Relaxed structures from a DFT study of Ruddlesden-Popper Sr4Ti3O10; (001) film at +0.5% biaxial strain

They can include metastable forms, forms that only their symmetry keeps from distorting, and reference structures, such as a clean host or a free molecule. Many lattices were held, and may come from another functional. Learned potentials proposed many of the starting structures, and made any amorphous part.

A crystal, started in the Ruddlesden–Popper n = 3 structure (Sr4Ti3O10), relaxed in PBEsol while clamped as a (001) film:
{"group": "Cmc2_1", "cell": {"a": 27.921, "b": 5.524, "c": 5.524}, "sites": [["O", "4a", 0, 0.0138, 0.7484], ["O", "4a", 0, 0.4861, 0.276], ["O", "8b", 0.0696, 0.2501, 0.0123], ["O", "8b", 0.1391, 0.0017, 0.2625], ["O", "8b", 0.1391, 0.4979, 0.7587], ["O", "8b", 0.2097, 0.2499, 0.0113], ["Sr", "8b", 0.0686, 0.2495, 0.5055], ["Sr", "8b", 0.2022, 0.25, 0.5081], ["Ti", "4a", 0, 0.2505, 0.0031], ["Ti", "8b", 0.1404, 0.25, 0.0066]]}

A crystal, started in the Ruddlesden–Popper n = 3 structure (Sr4Ti3O10), relaxed in LDA while clamped as a (001) film:
{"group": "Cmce", "cell": {"a": 27.675, "b": 5.471, "c": 5.471}, "sites": [["O", "8d", 0.0696, 0, 0.5], ["O", "8d", 0.2099, 0, 0.5], ["O", "8f", 0, 0.2317, 0.2317], ["O", "16g", 0.1391, 0.2473, 0.7527], ["Sr", "8d", 0.0688, 0, 0], ["Sr", "8d", 0.2023, 0, 0], ["Ti", "4b", 0, 0, 0.5], ["Ti", "8d", 0.1404, 0, 0.5]]}
